Relaxed structures from a DFT study of CH3C adsorbed on Si/Ti-terminated Ti5Si3(0001)

They can include metastable forms and reference structures, such as a clean host or a free molecule. Learned potentials proposed many of the starting structures, and made any amorphous part.

A slab (C2H3Si36Ti54, net moment 2.9 μB), relaxed in rev-vdW-DF2 with the first 48 atoms held:
95
Lattice="12.894 0 0 -6.447 11.1665 0 0 0 25" pbc="T T F"
Si 6.447 0.807 6
Si 2.525 1.458 6
Si 10.369 1.458 6
Ti 0 1.858 6
Ti 4.838 2.793 6
Ti 8.056 2.793 6
Si 0 4.529 6
Si 3.922 5.18 6
Si 8.972 5.18 6
Ti 6.447 5.58 6
Ti -1.609 6.515 6
Ti 1.609 6.515 6
Si 6.447 8.251 6
Si -2.525 8.902 6
Si 2.525 8.902 6
Ti 0 9.303 6
Ti -4.838 10.237 6
Ti 4.838 10.237 6
Ti 4.298 0 7.276
Ti 8.596 0 7.276
Ti -2.149 3.722 7.276
Ti 2.149 3.722 7.276
Ti -4.298 7.444 7.276
Ti 4.298 7.444 7.276
Ti 1.609 0.929 8.552
Ti 11.285 0.929 8.552
Ti 6.447 1.864 8.552
Si 3.922 2.264 8.552
Si 8.972 2.264 8.552
Si 0 2.915 8.552
Ti 4.838 4.651 8.552
Ti 8.056 4.651 8.552
Ti 0 5.586 8.552
Si -2.525 5.987 8.552
Si 2.525 5.987 8.552
Si 6.447 6.637 8.552
Ti -1.609 8.373 8.552
Ti 1.609 8.373 8.552
Ti 6.447 9.308 8.552
Si -3.922 9.709 8.552
Si 3.922 9.709 8.552
Si 0 10.36 8.552
Ti 4.298 0 9.829
Ti 8.596 0 9.829
Ti -2.149 3.722 9.829
Ti 2.149 3.722 9.829
Ti -4.298 7.444 9.829
Ti 4.298 7.444 9.829
Ti -0.004 1.834 11.026
Ti -4.87 10.248 11.029
Si 6.449 0.766 11.102
Si 2.544 1.468 11.131
Si 10.337 1.485 11.083
Ti 4.858 2.805 11.09
Ti 8.024 2.801 11.078
Si -0.003 4.489 11.117
Si 3.886 5.203 11.105
Si 8.978 5.184 11.061
Ti 6.437 5.543 11.085
Ti -1.594 6.526 11.087
Ti 1.576 6.535 11.078
Si 6.452 8.21 11.085
Si -2.565 8.922 11.118
Si 2.565 8.924 11.105
Ti 0 9.262 11.082
Ti 4.885 10.268 11.056
Ti 4.308 0.022 12.543
Ti 2.167 3.714 12.544
Ti 10.688 3.778 12.53
Ti 8.597 7.37 12.527
Ti 4.327 7.479 12.556
Ti 2.185 11.165 12.551
Ti 1.335 0.775 13.453
Ti 11.279 0.998 13.514
Ti 6.416 1.848 13.473
Ti 4.796 4.632 13.478
Ti 8.078 4.656 13.464
Ti 0.007 5.626 13.467
Ti -1.571 8.364 13.465
Ti 1.626 8.384 13.477
Ti 6.527 9.22 13.543
Si -0.021 2.961 13.573
Si -3.889 9.676 13.564
Si 3.914 2.259 13.698
Si 8.912 2.293 13.67
Si -2.478 6.021 13.737
Si 2.51 6.01 13.657
Si 6.439 6.544 13.698
Si 4.021 9.772 13.665
Si 0.014 10.336 13.666
C 5.736 10.784 14.614
H 6.71 9.042 15.615
C 6.178 10.039 15.84
H -5.973 10.597 16.431
H 5.342 9.748 16.495

A slab (C2H3Si36Ti54, net moment 2.4 μB), relaxed in rev-vdW-DF2 with the first 48 atoms held:
95
Lattice="12.894 0 0 -6.447 11.1665 0 0 0 25" pbc="T T F"
Si 6.447 0.807 6
Si 2.525 1.458 6
Si 10.369 1.458 6
Ti 0 1.858 6
Ti 4.838 2.793 6
Ti 8.056 2.793 6
Si 0 4.529 6
Si 3.922 5.18 6
Si 8.972 5.18 6
Ti 6.447 5.58 6
Ti -1.609 6.515 6
Ti 1.609 6.515 6
Si 6.447 8.251 6
Si -2.525 8.902 6
Si 2.525 8.902 6
Ti 0 9.303 6
Ti -4.838 10.237 6
Ti 4.838 10.237 6
Ti 4.298 0 7.276
Ti 8.596 0 7.276
Ti -2.149 3.722 7.276
Ti 2.149 3.722 7.276
Ti -4.298 7.444 7.276
Ti 4.298 7.444 7.276
Ti 1.609 0.929 8.552
Ti 11.285 0.929 8.552
Ti 6.447 1.864 8.552
Si 3.922 2.264 8.552
Si 8.972 2.264 8.552
Si 0 2.915 8.552
Ti 4.838 4.651 8.552
Ti 8.056 4.651 8.552
Ti 0 5.586 8.552
Si -2.525 5.987 8.552
Si 2.525 5.987 8.552
Si 6.447 6.637 8.552
Ti -1.609 8.373 8.552
Ti 1.609 8.373 8.552
Ti 6.447 9.308 8.552
Si -3.922 9.709 8.552
Si 3.922 9.709 8.552
Si 0 10.36 8.552
Ti 4.298 0 9.829
Ti 8.596 0 9.829
Ti -2.149 3.722 9.829
Ti 2.149 3.722 9.829
Ti -4.298 7.444 9.829
Ti 4.298 7.444 9.829
Ti -1.59 6.531 11.026
Ti 1.584 6.538 11.029
Si 6.448 0.762 11.105
Si 2.561 1.477 11.103
Si 10.331 1.478 11.104
Ti -0.001 1.835 11.091
Ti 4.872 2.814 11.082
Ti 8.023 2.813 11.078
Si 0.001 4.508 11.133
Si 3.885 5.204 11.118
Si 9.004 5.202 11.117
Ti 6.445 5.562 11.087
Si 6.447 8.243 11.06
Si -2.565 8.916 11.082
Si 2.564 8.919 11.085
Ti -0.002 9.246 11.057
Ti -4.861 10.262 11.078
Ti 4.865 10.265 11.085
Ti -2.134 3.711 12.544
Ti 2.135 3.703 12.543
Ti 4.364 7.48 12.526
Ti 8.519 7.465 12.529
Ti -2.127 11.136 12.551
Ti 2.131 11.125 12.556
Ti 1.609 0.965 13.473
Ti 11.279 0.976 13.478
Ti 6.446 1.844 13.478
Ti 4.865 4.623 13.465
Ti 8.026 4.626 13.468
Ti -0.003 5.911 13.453
Ti -1.674 8.343 13.511
Ti 1.728 8.348 13.541
Ti 6.454 9.288 13.463
Si -2.574 5.983 13.573
Si 2.57 5.974 13.564
Si 3.949 2.265 13.665
Si 8.943 2.266 13.658
Si 0 2.925 13.698
Si 6.441 6.58 13.738
Si -3.978 9.748 13.668
Si 4 9.763 13.696
Si -0.005 10.239 13.668
C -0.024 8.248 14.606
H 1.968 8.276 15.613
C 0.838 8.229 15.834
H 0.731 7.298 16.413
H 0.667 9.09 16.5

A slab (C2H3Si36Ti54, net moment 1.2 μB), relaxed in rev-vdW-DF2 with the first 48 atoms held:
95
Lattice="12.894 0 0 -6.447 11.1665 0 0 0 25" pbc="T T F"
Si 6.447 0.807 6
Si 2.525 1.458 6
Si 10.369 1.458 6
Ti 0 1.858 6
Ti 4.838 2.793 6
Ti 8.056 2.793 6
Si 0 4.529 6
Si 3.922 5.18 6
Si 8.972 5.18 6
Ti 6.447 5.58 6
Ti -1.609 6.515 6
Ti 1.609 6.515 6
Si 6.447 8.251 6
Si -2.525 8.902 6
Si 2.525 8.902 6
Ti 0 9.303 6
Ti -4.838 10.237 6
Ti 4.838 10.237 6
Ti 4.298 0 7.276
Ti 8.596 0 7.276
Ti -2.149 3.722 7.276
Ti 2.149 3.722 7.276
Ti -4.298 7.444 7.276
Ti 4.298 7.444 7.276
Ti 1.609 0.929 8.552
Ti 11.285 0.929 8.552
Ti 6.447 1.864 8.552
Si 3.922 2.264 8.552
Si 8.972 2.264 8.552
Si 0 2.915 8.552
Ti 4.838 4.651 8.552
Ti 8.056 4.651 8.552
Ti 0 5.586 8.552
Si -2.525 5.987 8.552
Si 2.525 5.987 8.552
Si 6.447 6.637 8.552
Ti -1.609 8.373 8.552
Ti 1.609 8.373 8.552
Ti 6.447 9.308 8.552
Si -3.922 9.709 8.552
Si 3.922 9.709 8.552
Si 0 10.36 8.552
Ti 4.298 0 9.829
Ti 8.596 0 9.829
Ti -2.149 3.722 9.829
Ti 2.149 3.722 9.829
Ti -4.298 7.444 9.829
Ti 4.298 7.444 9.829
Si 6.441 0.76 11.098
Si 2.545 1.481 11.111
Si 10.322 1.476 11.09
Ti -0.018 1.866 11.109
Ti 4.865 2.81 11.086
Ti 8.005 2.806 11.052
Si -0.002 4.507 11.113
Si 3.891 5.203 11.107
Si 8.988 5.185 11.062
Ti 6.445 5.55 11.069
Ti -1.6 6.528 11.098
Ti 1.6 6.538 11.066
Si 6.463 8.216 11.101
Si -2.56 8.92 11.101
Si 2.564 8.923 11.086
Ti 0.002 9.254 11.09
Ti -4.863 10.257 11.075
Ti 4.878 10.261 11.086
Ti 4.299 0.003 12.543
Ti 2.147 3.742 12.538
Ti 10.696 3.742 12.521
Ti 4.329 7.471 12.528
Ti 2.152 11.137 12.535
Ti -4.259 7.396 12.56
Ti 11.31 0.935 13.446
Ti 7.998 4.602 13.416
Ti 1.542 0.937 13.471
Ti 6.423 1.835 13.478
Ti 4.845 4.647 13.475
Ti 0.08 5.667 13.451
Ti -1.616 8.386 13.471
Ti 1.659 8.399 13.477
Ti 6.458 9.281 13.48
Si 8.915 2.248 13.619
Si 3.929 2.28 13.67
Si -0.026 2.993 13.686
Si -2.415 5.988 13.731
Si 2.57 6.019 13.65
Si 6.458 6.598 13.662
Si -3.95 9.729 13.651
Si 3.976 9.74 13.688
Si 0.001 10.316 13.676
C -1.279 4.474 14.432
C -1.609 4.136 15.89
H 10.461 3.407 15.976
H -0.732 3.715 16.409
H -1.904 5.042 16.444
